Relaxed structures: monolayer TiS3 on AuIn2(111)

The learned potential PET-MAD placed the sheet on the contact. DFT then relaxed the sheet and the contact's outer planes.

The sheet on a slab of the contact (Au27In54S60Ti20), relaxed in r2SCAN+rVV10:
161
Lattice="-6.8021 10.012 0 -10.2032 -10.012 0 0 0 31.708" pbc="T T F"
In -8.692 -4.821 6.999
In -13.226 -3.708 6.999
In -5.29 -1.483 6.999
In -9.825 -0.371 6.999
In -14.36 0.742 6.999
In -1.889 1.854 6.999
In -6.424 2.966 6.999
In -10.959 4.079 6.999
In -7.558 7.416 6.999
Au -6.802 -6.675 7.916
Au -11.337 -5.562 7.916
Au -3.401 -3.337 7.916
Au -7.936 -2.225 7.916
Au -12.47 -1.112 7.916
Au 0 0 7.916
Au -4.535 1.112 7.916
Au -9.069 2.225 7.916
Au -5.668 5.562 7.916
In -9.447 -7.416 8.814
In -6.046 -4.079 8.814
In -10.581 -2.966 8.814
In -15.116 -1.854 8.814
In -2.645 -0.742 8.814
In -7.18 0.371 8.814
In -11.715 1.483 8.814
In -3.779 3.708 8.814
In -8.314 4.821 8.814
In -6.802 -6.675 10.723
In -11.337 -5.562 10.723
In -3.401 -3.337 10.723
In -7.936 -2.225 10.723
In -12.47 -1.112 10.723
In 0 0 10.723
In -4.535 1.112 10.723
In -9.069 2.225 10.723
In -5.668 5.562 10.723
Au -9.447 -7.416 11.684
Au -6.046 -4.079 11.684
Au -10.581 -2.966 11.684
Au -15.116 -1.854 11.684
Au -2.645 -0.742 11.684
Au -7.18 0.371 11.684
Au -11.715 1.483 11.684
Au -3.779 3.708 11.684
Au -8.314 4.821 11.684
In -8.692 -4.821 12.549
In -13.226 -3.708 12.549
In -5.29 -1.483 12.549
In -9.825 -0.371 12.549
In -14.36 0.742 12.549
In -1.889 1.854 12.549
In -6.424 2.966 12.549
In -10.959 4.079 12.549
In -7.558 7.416 12.549
In -9.447 -7.416 14.537
In -6.046 -4.079 14.537
In -10.581 -2.966 14.537
In -15.116 -1.854 14.537
In -2.645 -0.742 14.537
In -7.18 0.371 14.537
In -11.715 1.483 14.537
In -3.779 3.708 14.537
In -8.314 4.821 14.537
Au -8.685 -4.816 15.38
Au -13.194 -3.722 15.367
Au -5.268 -1.51 15.36
Au -9.817 -0.357 15.364
Au -14.331 0.726 15.395
Au -1.87 1.847 15.352
Au -6.387 2.967 15.366
Au -10.956 4.048 15.366
Au -7.527 7.413 15.389
In -7.914 -2.208 16.161
In -4.509 1.075 16.168
In -9.018 2.233 16.218
In -13.612 3.324 16.248
In -10.187 6.622 16.211
In -11.309 -5.579 16.293
In -12.443 -1.15 16.294
In -16.983 -0.011 16.291
In -5.626 5.541 16.27
S -7.867 -7.031 18.925
S -4.457 -3.992 18.908
S -11.372 -2.003 18.941
S -7.916 -2.049 18.915
S -4.503 0.986 18.919
S -7.979 2.959 18.931
S -4.571 5.962 18.946
S -11.315 -7.008 18.995
S -11.314 -4.044 18.982
S -14.751 -2.004 18.976
S -14.712 0.941 19.042
S -11.3 0.981 18.962
S -1.067 0.964 18.973
S -11.331 3.023 19.032
S -7.91 5.957 19.012
S -7.959 7.997 19.004
S -7.903 -4.097 19.083
S -4.528 -1.95 19.102
S -7.904 0.91 19.059
S -4.524 3.038 19.052
Ti -9.616 -8.022 20.526
Ti -13.035 -3.031 20.498
Ti -9.614 -3.022 20.516
Ti -6.206 -3.032 20.531
Ti -13.003 1.974 20.522
Ti -9.617 1.971 20.527
Ti -6.225 1.984 20.513
Ti -2.819 1.979 20.516
Ti -9.619 6.983 20.539
Ti -6.242 6.99 20.515
S -13.023 -5.528 21.382
S -9.617 -5.529 21.388
S -6.205 -5.528 21.398
S -16.428 -0.52 21.395
S -13.02 -0.529 21.386
S -9.623 -0.535 21.386
S -6.218 -0.523 21.397
S -2.813 -0.514 21.4
S -9.621 4.48 21.401
S -6.233 4.478 21.39
S -11.318 -8.03 22.275
S -14.725 -3.032 22.262
S -11.328 -3.029 22.258
S -7.921 -3.017 22.277
S -4.52 -3.034 22.296
S -14.716 1.99 22.275
S -11.319 1.969 22.286
S -7.917 1.982 22.281
S -4.519 1.972 22.272
S -7.918 6.988 22.294
Ti -11.322 -5.529 23.164
Ti -7.915 -5.528 23.171
Ti -14.722 -0.526 23.164
Ti -11.322 -0.532 23.168
Ti -7.922 -0.525 23.172
Ti -4.517 -0.522 23.178
Ti -1.117 -0.519 23.18
Ti -11.316 4.479 23.184
Ti -7.922 4.481 23.179
Ti -4.523 4.48 23.161
S -9.623 -6.543 24.668
S -13.022 -4.514 24.663
S -9.622 -4.507 24.657
S -6.221 -4.516 24.679
S -13.025 -1.551 24.658
S -9.626 -1.547 24.67
S -6.223 -1.541 24.672
S -2.82 -1.539 24.674
S -16.415 0.5 24.666
S -13.021 0.485 24.669
S -9.621 0.489 24.665
S -6.221 0.496 24.671
S -2.816 0.497 24.681
S -13.024 3.46 24.672
S -9.619 3.459 24.681
S -6.214 3.465 24.672
S -2.82 3.462 24.653
S -9.616 5.496 24.684
S -6.214 5.501 24.665
S -6.215 8.475 24.675

The sheet on a slab of the contact (Au36In72S60Ti20), relaxed in r2SCAN+rVV10:
188
Lattice="-6.8021 10.012 0 -10.2032 -10.012 0 0 0 35.4687" pbc="T T F"
In -9.447 -7.416 6.996
In -6.046 -4.079 6.996
In -10.581 -2.966 6.996
In -15.116 -1.854 6.996
In -2.645 -0.742 6.996
In -7.18 0.371 6.996
In -11.715 1.483 6.996
In -3.779 3.708 6.996
In -8.314 4.821 6.996
Au -8.692 -4.821 7.933
Au -13.226 -3.708 7.933
Au -5.29 -1.483 7.933
Au -9.825 -0.371 7.933
Au -14.36 0.742 7.933
Au -1.889 1.854 7.933
Au -6.424 2.966 7.933
Au -10.959 4.079 7.933
Au -7.558 7.416 7.933
In -6.802 -6.675 8.84
In -11.337 -5.562 8.84
In -3.401 -3.337 8.84
In -7.936 -2.225 8.84
In -12.47 -1.112 8.84
In 0 0 8.84
In -4.535 1.112 8.84
In -9.069 2.225 8.84
In -5.668 5.562 8.84
In -8.692 -4.821 10.738
In -13.226 -3.708 10.738
In -5.29 -1.483 10.738
In -9.825 -0.371 10.738
In -14.36 0.742 10.738
In -1.889 1.854 10.738
In -6.424 2.966 10.738
In -10.959 4.079 10.738
In -7.558 7.416 10.738
Au -6.802 -6.675 11.692
Au -11.337 -5.562 11.692
Au -3.401 -3.337 11.692
Au -7.936 -2.225 11.692
Au -12.47 -1.112 11.692
Au 0 0 11.692
Au -4.535 1.112 11.692
Au -9.069 2.225 11.692
Au -5.668 5.562 11.692
In -9.447 -7.416 12.59
In -6.046 -4.079 12.59
In -10.581 -2.966 12.59
In -15.116 -1.854 12.59
In -2.645 -0.742 12.59
In -7.18 0.371 12.59
In -11.715 1.483 12.59
In -3.779 3.708 12.59
In -8.314 4.821 12.59
In -6.802 -6.675 14.511
In -11.337 -5.562 14.511
In -3.401 -3.337 14.511
In -7.936 -2.225 14.511
In -12.47 -1.112 14.511
In 0 0 14.511
In -4.535 1.112 14.511
In -9.069 2.225 14.511
In -5.668 5.562 14.511
Au -9.447 -7.416 15.433
Au -6.046 -4.079 15.433
Au -10.581 -2.966 15.433
Au -15.116 -1.854 15.433
Au -2.645 -0.742 15.433
Au -7.18 0.371 15.433
Au -11.715 1.483 15.433
Au -3.779 3.708 15.433
Au -8.314 4.821 15.433
In -8.692 -4.821 16.299
In -13.226 -3.708 16.299
In -5.29 -1.483 16.299
In -9.825 -0.371 16.299
In -14.36 0.742 16.299
In -1.889 1.854 16.299
In -6.424 2.966 16.299
In -10.959 4.079 16.299
In -7.558 7.416 16.299
In -9.447 -7.416 18.282
In -6.046 -4.079 18.282
In -10.581 -2.966 18.282
In -15.116 -1.854 18.282
In -2.645 -0.742 18.282
In -7.18 0.371 18.282
In -11.715 1.483 18.282
In -3.779 3.708 18.282
In -8.314 4.821 18.282
Au -8.682 -4.817 19.114
Au -13.19 -3.722 19.101
Au -5.266 -1.509 19.098
Au -9.811 -0.361 19.098
Au -14.325 0.725 19.126
Au -1.87 1.848 19.09
Au -6.382 2.966 19.103
Au -10.95 4.047 19.1
Au -7.524 7.412 19.124
In -7.907 -2.209 19.919
In -4.503 1.072 19.924
In -11.299 -5.577 20.041
In -12.433 -1.152 20.044
In -16.976 -0.009 20.032
In -9.01 2.23 19.967
In -13.609 3.323 20.001
In -5.616 5.539 20.018
In -10.184 6.62 19.961
S -11.31 -7.014 22.748
S -7.863 -7.038 22.676
S -11.312 -4.048 22.738
S -4.457 -3.993 22.657
S -7.911 -2.054 22.672
S -14.748 -2.009 22.729
S -11.367 -2.009 22.694
S -11.297 0.978 22.716
S -4.5 0.983 22.675
S -1.065 0.959 22.726
S -7.972 2.954 22.684
S -4.566 5.958 22.697
S -7.901 -4.101 22.843
S -14.706 0.935 22.8
S -7.899 0.905 22.816
S -11.327 3.02 22.789
S -4.52 3.033 22.811
S -7.907 5.952 22.765
S -7.955 7.992 22.758
S -4.527 -1.953 22.862
Ti -9.611 -8.027 24.282
Ti -13.03 -3.036 24.256
Ti -9.612 -3.026 24.276
Ti -6.204 -3.037 24.292
Ti -13 1.969 24.28
Ti -9.616 1.966 24.283
Ti -6.222 1.98 24.274
Ti -2.812 1.974 24.274
Ti -9.616 6.979 24.294
Ti -6.238 6.986 24.271
S -13.018 -5.532 25.138
S -9.613 -5.534 25.145
S -13.015 -0.533 25.142
S -9.62 -0.539 25.143
S -6.228 4.474 25.146
S -6.202 -5.532 25.155
S -16.423 -0.525 25.151
S -6.215 -0.528 25.155
S -2.809 -0.519 25.157
S -9.618 4.476 25.156
S -11.314 -8.035 26.031
S -14.722 -3.037 26.018
S -11.326 -3.033 26.016
S -7.918 -3.02 26.035
S -14.712 1.986 26.032
S -11.314 1.964 26.043
S -7.914 1.978 26.037
S -4.514 1.966 26.028
S -7.915 6.983 26.048
S -4.515 -3.04 26.052
Ti -11.319 -5.533 26.921
Ti -7.912 -5.532 26.928
Ti -14.718 -0.53 26.92
Ti -11.319 -0.536 26.925
Ti -7.919 -0.528 26.93
Ti -4.513 -0.526 26.935
Ti -1.112 -0.524 26.936
Ti -11.312 4.475 26.94
Ti -7.918 4.477 26.935
Ti -4.519 4.476 26.918
S -9.619 -6.547 28.426
S -13.019 -4.518 28.42
S -9.618 -4.511 28.414
S -6.218 -4.519 28.435
S -13.021 -1.556 28.415
S -9.622 -1.55 28.427
S -6.219 -1.545 28.429
S -2.816 -1.544 28.431
S -16.411 0.495 28.422
S -13.018 0.48 28.426
S -9.618 0.486 28.423
S -6.217 0.492 28.428
S -2.812 0.493 28.438
S -13.02 3.456 28.429
S -9.615 3.456 28.437
S -6.21 3.461 28.427
S -2.816 3.458 28.41
S -9.612 5.492 28.44
S -6.211 5.497 28.421
S -6.21 8.471 28.431
